Relaxed point defects in Ca4CN4 (Pnma)

Each is one defect in a periodic cell, named by the atoms that it adds and removes. Nearby atoms may have rearranged, and its site needn't be the most stable one. Unless it was free, the lattice is the bulk crystal's, which may come from another functional.

Ca in place of one N atom (C12Ca49N47, charge -3, atomic moments summing to 1 μB), loosely relaxed in r2SCAN+rVV10:
108
Lattice="0 -10.7188 0 -11.1371 0 0 0 0 -13.7835" pbc="T T T"
Ca -6.894 -4.466 -13.765
Ca -4.406 -6.323 -13.651
Ca -4.405 -2.614 -13.655
Ca -4.336 -9.825 -13.513
N -2.678 -8.012 -13.32
N -2.684 -0.923 -13.324
N -2.769 -4.467 -13.105
Ca -0.97 -9.817 -12.869
Ca -0.993 -6.392 -12.712
Ca -0.995 -2.541 -12.71
N -10.425 -8.052 -12.325
N -10.437 -0.878 -12.317
N -6.457 -9.828 -12.192
N -6.325 -6.236 -12.202
N -10.548 -4.466 -12.192
N -6.317 -2.697 -12.203
C -3.019 -8.173 -12.016
C -3.006 -0.743 -12.02
C -2.756 -4.47 -11.867
Ca -8.913 -9.828 -11.787
Ca -8.919 -6.257 -11.789
Ca -8.925 -2.674 -11.794
N -2.265 -7.759 -10.965
N -2.282 -1.192 -10.964
Ca -5.887 -8.027 -10.813
Ca -5.892 -0.907 -10.81
Ca -5.831 -4.468 -10.729
N -2.676 -4.474 -10.644
Ca -3.343 -9.827 -10.272
N -8.384 -8.022 -10.002
N -8.32 -4.465 -10
N -8.387 -0.918 -10.002
Ca -0.227 -8.036 -9.878
Ca -0.177 -4.467 -9.887
Ca -0.237 -0.904 -9.882
Ca -3.132 -6.343 -9.057
Ca -3.138 -2.598 -9.058
C -8.275 -8.041 -8.783
C -8.217 -4.465 -8.779
C -8.276 -0.896 -8.783
N -4.707 -8.13 -8.433
N -0.559 -6.252 -8.351
N -4.823 -4.471 -8.364
N -4.714 -0.803 -8.447
N -0.825 -9.831 -8.297
N -0.558 -2.683 -8.346
Ca -6.296 -9.827 -7.7
Ca -3.251 -9.834 -7.676
Ca -6.205 -6.33 -7.701
Ca -6.202 -2.603 -7.702
N -8.14 -8.061 -7.545
N -8.095 -4.465 -7.54
N -8.141 -0.873 -7.545
Ca -9.893 -9.825 -6.968
Ca -9.787 -6.234 -6.977
Ca -9.783 -2.702 -6.977
Ca -1.19 -4.469 -6.814
Ca -1.18 -7.943 -6.667
Ca -1.183 -0.994 -6.663
N -2.704 -6.178 -5.971
N -2.701 -2.76 -5.966
Ca -4.598 -4.466 -5.936
Ca -4.586 -8.057 -5.467
Ca -4.584 -0.876 -5.456
N -6.185 -9.829 -5.368
N -10.373 -8.007 -5.406
N -10.405 -4.466 -5.403
N -10.37 -0.929 -5.408
N -6.134 -6.257 -5.34
N -6.136 -2.674 -5.335
C -2.623 -9.828 -5.217
Ca -7.759 -4.468 -4.963
Ca -7.833 -8.041 -4.913
Ca -7.837 -0.891 -4.909
C -2.844 -6.19 -4.736
C -2.845 -2.743 -4.732
Ca -11.055 -9.827 -3.965
N -3.209 -9.821 -4.048
Ca -10.802 -6.233 -3.863
Ca -10.798 -2.7 -3.859
N -3.102 -6.232 -3.543
N -3.107 -2.694 -3.54
N -8.462 -9.823 -3.278
N -8.345 -6.22 -3.178
N -8.343 -2.713 -3.171
Ca -5.443 -9.822 -2.871
Ca -5.529 -6.2 -2.874
Ca -5.532 -2.737 -2.868
C -8.455 -9.827 -2.054
C -8.408 -6.216 -1.95
Ca -2.324 -8.037 -1.886
Ca -2.292 -4.467 -1.879
C -8.408 -2.715 -1.943
Ca -2.327 -0.89 -1.889
N -0.665 -9.824 -1.628
N -0.619 -6.232 -1.601
N -0.62 -2.701 -1.601
N -5.175 -8.009 -1.476
N -5.173 -0.921 -1.483
N -5.067 -4.467 -1.385
Ca -10.349 -8.035 -0.902
Ca -10.355 -0.895 -0.897
N -8.5 -9.829 -0.813
Ca -10.392 -4.467 -0.781
N -8.494 -6.22 -0.714
N -8.497 -2.71 -0.707
Ca -6.964 -8.069 -0.032
Ca -6.959 -0.864 -0.034

Ca in place of one N atom (C12Ca49N47, charge +2, atomic moments summing to 0.5 μB), relaxed in r2SCAN+rVV10:
108
Lattice="0 -10.7188 0 -11.1371 0 0 0 0 -13.7835" pbc="T T T"
Ca -6.848 -0.898 -13.78
Ca -6.818 -7.991 -13.744
N -2.722 -8.013 -13.119
N -2.73 -4.44 -13.126
N -2.733 -0.913 -13.133
Ca -0.872 -9.821 -12.843
Ca -0.867 -6.242 -12.829
Ca -0.841 -2.718 -12.817
N -6.197 -9.818 -12.297
N -10.498 -8.048 -12.259
N -6.123 -6.266 -12.307
N -10.488 -4.474 -12.257
N -6.153 -2.67 -12.314
N -10.493 -0.894 -12.284
C -2.767 -8.039 -11.877
C -2.749 -4.476 -11.882
C -2.751 -0.927 -11.89
Ca -8.865 -6.252 -11.773
Ca -8.848 -2.697 -11.785
Ca -8.873 -9.82 -11.747
Ca -5.693 -8.046 -10.785
Ca -5.698 -4.473 -10.824
Ca -5.734 -0.91 -10.802
N -2.742 -8.074 -10.651
N -2.688 -4.517 -10.658
N -2.691 -0.939 -10.668
N -8.221 -8.018 -10.051
N -8.186 -4.462 -10.131
N -8.271 -0.906 -10.047
Ca -0.241 -8.061 -9.883
Ca -0.218 -4.494 -9.881
Ca -0.216 -0.92 -9.877
Ca -3.252 -9.872 -8.925
C -8.269 -4.501 -8.91
Ca -3.255 -2.73 -8.92
C -8.251 -8.082 -8.827
Ca -3.252 -6.292 -8.848
C -8.275 -0.882 -8.821
N -0.704 -9.857 -8.384
N -0.632 -6.284 -8.406
N -4.886 -4.508 -8.427
N -0.655 -2.701 -8.4
N -4.914 -0.934 -8.445
N -4.874 -8.113 -8.345
Ca -6.44 -2.754 -7.883
Ca -6.347 -9.856 -7.811
Ca -6.397 -6.297 -7.827
N -8.275 -4.521 -7.667
N -8.213 -8.131 -7.584
N -8.219 -0.868 -7.578
Ca -9.916 -9.85 -6.978
Ca -9.861 -6.271 -7.011
Ca -9.867 -2.71 -6.996
Ca -1.217 -8.056 -6.796
Ca -1.218 -4.496 -6.792
Ca -1.244 -0.929 -6.777
N -2.841 -6.305 -6.167
Ca -4.737 -1.024 -6.118
Ca -4.699 -4.51 -6.034
N -2.81 -2.807 -6.044
Ca -4.685 -8.062 -5.938
N -2.995 -10.009 -5.818
N -6.244 -2.737 -5.489
N -10.399 -7.985 -5.43
N -6.209 -6.302 -5.446
N -10.445 -4.475 -5.38
N -10.443 -0.941 -5.433
N -6.046 -9.911 -5.028
C -2.1 -9.69 -5.024
Ca -7.903 -8.009 -4.996
Ca -7.828 -4.509 -4.978
Ca -7.863 -0.952 -4.977
C -2.799 -6.241 -4.927
C -2.905 -2.43 -4.871
Ca -11.004 -9.811 -3.974
Ca -10.87 -6.258 -3.905
Ca -10.8 -2.675 -3.903
N -2.818 -6.173 -3.702
N -3.103 -1.964 -3.75
Ca -4.029 -10.351 -3.572
N -8.709 -9.846 -3.237
N -8.345 -6.332 -3.166
N -8.314 -2.667 -3.175
Ca -5.366 -6.238 -3.079
Ca -5.521 -2.64 -3.06
Ca -6.339 -9.65 -2.648
C -8.659 -9.831 -2.013
Ca -2.199 -7.941 -1.915
C -8.359 -6.296 -1.94
Ca -2.216 -4.491 -1.939
C -8.353 -2.675 -1.948
Ca -2.087 -1.02 -1.739
N -4.939 -8.079 -1.639
N -4.964 -4.425 -1.578
N -5.094 -0.722 -1.648
N -0.722 -9.835 -1.512
N -0.627 -6.244 -1.457
N -0.597 -2.721 -1.511
Ca -10.288 -8.021 -0.863
Ca -10.246 -4.49 -0.864
Ca -10.244 -0.917 -0.851
N -8.428 -9.802 -0.79
N -8.426 -6.261 -0.697
N -8.431 -2.682 -0.708
Ca -6.812 -4.468 -0.07
Ca -4.322 -9.808 -0.026
Ca -4.311 -6.231 -0.013
Ca -4.356 -2.672 -0.022

C in place of one N atom (C13Ca48N47, charge -1), relaxed in r2SCAN+rVV10:
108
Lattice="0 -10.7188 0 -11.1371 0 0 0 0 -13.7835" pbc="T T T"
Ca -4.311 -9.827 -13.722
Ca -4.317 -6.258 -13.718
Ca -4.317 -2.674 -13.716
N -2.713 -4.466 -13.065
N -2.733 -8.036 -13.022
N -2.732 -0.896 -13.022
Ca -0.875 -9.826 -12.878
Ca -0.867 -6.266 -12.889
Ca -0.869 -2.666 -12.891
N -6.179 -9.825 -12.28
N -10.497 -8.04 -12.29
N -6.18 -6.248 -12.27
N -10.505 -4.464 -12.283
N -6.18 -2.686 -12.27
N -10.497 -0.895 -12.29
Ca -8.874 -9.826 -11.829
C -2.737 -8.04 -11.777
Ca -8.873 -6.253 -11.825
C -2.751 -4.466 -11.822
Ca -8.872 -2.68 -11.823
C -2.737 -0.894 -11.777
Ca -5.785 -8.039 -10.773
Ca -5.76 -4.468 -10.763
Ca -5.785 -0.893 -10.774
N -2.681 -8.044 -10.554
N -2.734 -4.467 -10.596
N -2.681 -0.891 -10.554
N -8.289 -8.038 -10.102
N -8.273 -4.466 -10.072
N -8.288 -0.895 -10.103
Ca -0.168 -8.042 -9.883
Ca -0.217 -4.468 -9.895
Ca -0.168 -0.89 -9.88
C -8.313 -8.029 -8.877
C -8.313 -0.904 -8.877
Ca -3.328 -9.826 -8.831
Ca -3.304 -6.263 -8.831
C -8.306 -4.466 -8.846
Ca -3.303 -2.67 -8.833
N -0.498 -9.824 -8.403
N -4.975 -8.03 -8.417
N -0.621 -6.247 -8.399
N -4.924 -4.464 -8.367
N -0.621 -2.687 -8.398
N -4.974 -0.906 -8.417
Ca -6.45 -9.827 -7.788
Ca -6.429 -6.26 -7.761
Ca -6.432 -2.672 -7.76
N -8.285 -8.021 -7.634
N -8.283 -4.466 -7.602
N -8.285 -0.912 -7.635
Ca -9.833 -9.826 -6.93
Ca -9.894 -6.259 -6.947
Ca -9.894 -2.672 -6.949
Ca -1.242 -8.073 -6.814
Ca -1.251 -4.468 -6.822
Ca -1.241 -0.858 -6.815
N -2.932 -9.825 -6.456
N -2.851 -6.27 -6.172
N -2.851 -2.662 -6.172
Ca -4.681 -8.079 -5.974
Ca -4.696 -4.467 -5.977
Ca -4.682 -0.851 -5.974
N -6.265 -9.824 -5.404
N -10.484 -8.033 -5.373
N -6.198 -6.254 -5.366
N -10.515 -4.464 -5.379
N -6.198 -2.679 -5.366
N -10.484 -0.901 -5.373
C -2.818 -9.825 -5.178
Ca -7.852 -8.042 -4.895
C -2.828 -6.233 -4.929
Ca -7.839 -4.467 -4.915
C -2.828 -2.699 -4.929
Ca -7.851 -0.889 -4.896
Ca -11.064 -9.828 -3.91
C -2.794 -9.825 -3.892
Ca -10.94 -6.25 -3.894
Ca -10.94 -2.681 -3.891
N -2.863 -6.182 -3.706
N -2.863 -2.751 -3.706
N -8.484 -9.824 -3.163
N -8.432 -6.239 -3.158
N -8.432 -2.692 -3.157
Ca -5.293 -9.826 -3.04
Ca -5.356 -6.25 -2.996
Ca -5.356 -2.681 -2.998
Ca -2.28 -8.056 -2.022
Ca -2.272 -4.467 -1.959
Ca -2.279 -0.876 -2.021
C -8.415 -9.825 -1.941
C -8.396 -6.247 -1.933
C -8.396 -2.685 -1.932
N -0.653 -9.825 -1.463
N -4.935 -8.038 -1.508
N -0.638 -6.254 -1.502
N -4.95 -4.464 -1.496
N -0.638 -2.681 -1.502
N -4.936 -0.896 -1.509
Ca -10.284 -8.049 -0.905
Ca -10.276 -4.467 -0.896
Ca -10.286 -0.883 -0.907
N -8.422 -9.826 -0.695
N -8.422 -6.254 -0.689
N -8.421 -2.679 -0.689
Ca -6.805 -8.045 -0.064
Ca -6.805 -4.468 -0.051
Ca -6.803 -0.886 -0.064

One interstitial N atom (C24Ca96N97, charge -3), relaxed in r2SCAN+rVV10:
217
Lattice="-11.1371 -10.7188 0 11.1371 -10.7188 0 0 -10.7188 13.7835" pbc="T T T"
Ca -4.354 -9.814 0.025
Ca 6.801 -13.378 0.077
Ca 6.79 -9.783 0.078
Ca -4.334 -6.245 0.07
Ca -4.33 -16.83 0.165
Ca -4.378 -13.416 0.16
N -2.701 -15.091 0.631
N -2.694 -11.525 0.582
N -2.757 -18.701 0.716
N -2.723 -8.044 0.725
N 8.38 -11.564 0.765
N -2.742 -4.452 0.762
Ca -0.836 -9.787 0.931
Ca -0.867 -6.231 0.941
Ca -0.884 -2.651 0.947
Ca -0.894 -20.509 0.959
Ca -0.977 -13.421 0.967
Ca -1.023 -16.807 1.087
N 4.967 -16.971 1.531
N 0.735 -15.147 1.521
N -6.599 -13.356 1.506
N 4.957 -13.384 1.538
N -10.552 -11.573 1.507
N 0.677 -11.573 1.53
N -6.148 -9.851 1.527
N 4.923 -9.814 1.532
N 0.653 -8.004 1.527
N 4.866 -6.234 1.543
N 0.606 -4.449 1.52
N 0.624 -18.739 1.605
C -2.662 -11.368 1.813
C -2.771 -18.858 1.947
Ca 2.26 -20.554 2.028
Ca 2.25 -16.961 2.007
C -2.97 -14.868 2.01
Ca 2.253 -13.382 2.01
C 8.369 -11.631 2.007
Ca 2.296 -9.795 1.986
C -2.737 -7.964 1.966
Ca 2.287 -6.21 2.016
C -2.753 -4.45 2.005
Ca -8.893 -13.355 2.108
N -3.742 -13.802 2.386
Ca -5.401 -11.788 2.843
N -2.405 -15.706 2.944
Ca -5.716 -15.087 2.939
Ca 5.392 -15.186 3.022
Ca 5.381 -11.602 3.023
N -2.514 -11.109 3.002
Ca -5.731 -8.066 3.008
Ca 5.355 -8.026 3.012
N -2.715 -19.064 3.154
N 8.433 -15.164 3.229
N 8.416 -11.711 3.228
N -2.685 -7.862 3.186
N 2.95 -18.758 3.737
N -8.424 -15.196 3.812
N 2.948 -15.183 3.75
N 2.889 -11.568 3.754
N 2.845 -8.027 3.75
Ca -0.189 -22.332 3.934
Ca -0.259 -18.793 3.915
Ca -0.271 -15.257 3.852
Ca -0.186 -11.56 3.87
N -8.618 -11.537 3.857
Ca -0.188 -8.01 3.919
Ca -0.179 -4.461 3.936
Ca -3.236 -16.996 4.744
Ca -3.224 -13.528 4.66
Ca -3.252 -9.792 4.909
Ca -3.302 -20.589 4.969
C 2.865 -18.773 4.959
Ca 7.854 -16.955 4.968
C -8.352 -15.19 5.034
C 2.853 -15.189 4.97
Ca 7.846 -13.414 4.976
C 2.828 -11.606 4.977
C 2.819 -8.038 4.976
C 2.71 -22.316 5.062
N -0.637 -13.39 5.324
N -4.856 -11.621 5.321
N -0.622 -24.127 5.44
N -0.637 -20.577 5.441
N -4.938 -18.805 5.384
N 6.233 -18.752 5.408
N -0.607 -17.034 5.438
N -4.891 -15.229 5.394
N 6.218 -15.193 5.432
N 6.198 -11.641 5.431
N -0.601 -9.791 5.411
N -0.607 -6.242 5.433
Ca 4.745 -20.58 5.927
Ca -6.362 -13.412 5.946
Ca -6.389 -16.974 5.958
Ca 4.708 -16.986 5.993
Ca 4.701 -13.415 6.011
Ca 4.695 -9.84 6
N 2.859 -18.787 6.204
N 2.834 -15.192 6.215
N 2.833 -11.636 6.221
N 2.855 -8.047 6.219
N 2.931 -22.362 6.287
N -8.228 -15.183 6.272
Ca 1.194 -13.415 6.824
Ca 1.256 -24.124 6.882
Ca 1.246 -20.558 6.861
Ca -9.878 -16.97 6.884
Ca 1.236 -16.99 6.853
Ca -1.293 -15.215 6.911
Ca -1.289 -11.63 6.911
Ca 1.231 -9.833 6.872
Ca -1.25 -22.349 7.012
Ca -1.253 -18.774 6.992
Ca 9.896 -15.186 7.017
Ca -1.236 -8.031 6.997
N -2.844 -9.832 7.623
N -2.854 -24.134 7.687
N -2.87 -20.569 7.652
N -2.833 -17.007 7.688
N 8.294 -16.984 7.673
N -2.803 -13.42 7.706
Ca -4.659 -11.637 7.745
Ca -4.718 -22.347 7.829
Ca -4.701 -18.76 7.777
Ca 6.436 -18.767 7.8
Ca -4.658 -15.2 7.764
Ca 6.425 -15.196 7.834
N 0.634 -25.902 8.434
N 0.622 -22.343 8.434
N -6.226 -20.551 8.394
N 4.964 -20.564 8.369
N 0.628 -18.776 8.437
N -6.186 -16.983 8.388
N 4.913 -16.986 8.385
N 0.545 -15.196 8.388
N -6.149 -13.408 8.378
N 4.921 -13.408 8.396
N 0.55 -11.601 8.398
N 0.628 -8.029 8.447
Ca 3.354 -22.342 8.833
Ca -7.787 -15.186 8.842
Ca 3.284 -15.194 8.844
C -2.848 -24.116 8.935
C -2.848 -20.544 8.897
Ca -7.831 -18.758 8.872
Ca 3.31 -18.773 8.85
C -2.829 -16.976 8.931
C 8.286 -16.955 8.92
C -2.822 -13.398 8.947
Ca 3.276 -11.621 8.854
C -2.82 -9.815 8.868
Ca 0.24 -20.557 9.941
Ca 0.173 -16.97 9.905
Ca 0.119 -13.395 9.874
Ca 0.171 -9.81 9.934
Ca 0.226 -27.671 9.962
Ca 0.237 -24.124 9.954
N -2.884 -20.518 10.121
N 8.286 -20.507 10.092
N 8.217 -16.917 10.141
N -2.903 -24.095 10.157
N -2.879 -16.941 10.155
N -2.888 -13.371 10.17
N 2.595 -13.417 10.44
N 2.782 -24.124 10.582
N -8.443 -20.57 10.622
N 2.764 -20.569 10.603
N -8.364 -16.96 10.617
N 2.67 -16.98 10.569
Ca -5.395 -24.107 10.834
Ca 5.756 -24.103 10.794
Ca -5.407 -20.529 10.79
Ca 5.771 -20.531 10.786
Ca -5.391 -16.95 10.795
Ca 5.745 -16.953 10.829
C 2.639 -13.378 11.664
C 2.761 -27.691 11.844
C 2.78 -24.107 11.808
C -8.436 -20.518 11.849
C 2.765 -20.535 11.83
C 2.702 -16.961 11.795
Ca -2.254 -22.323 11.875
Ca -2.265 -18.747 11.853
Ca 8.845 -18.695 11.88
Ca -2.296 -15.163 11.864
Ca -2.3 -11.573 11.863
Ca -2.262 -25.861 12.017
N -0.62 -27.661 12.282
N -5.119 -25.895 12.299
N -0.584 -24.074 12.29
N -5.032 -22.292 12.274
N 6.174 -22.309 12.292
N -0.609 -20.508 12.289
N 10.459 -20.511 12.329
N 6.174 -18.753 12.281
N -4.986 -18.726 12.281
N -0.655 -16.948 12.318
N -4.974 -15.165 12.304
N -0.691 -13.372 12.326
Ca 0.868 -22.332 12.943
Ca 0.867 -18.729 12.909
Ca 0.832 -15.144 12.913
N 2.632 -13.347 12.903
Ca 0.822 -11.579 12.918
Ca 0.798 -29.404 13.003
Ca 0.859 -25.889 12.954
N 2.671 -16.954 13.037
N 2.711 -27.696 13.086
N 2.74 -24.091 13.05
N -8.478 -20.48 13.09
N 2.722 -20.504 13.072
Ca -6.912 -22.331 13.73
Ca 4.31 -22.308 13.743
Ca 4.322 -18.693 13.727
Ca 4.181 -15.121 13.725
Ca 4.3 -25.895 13.762
Ca -6.827 -18.76 13.76
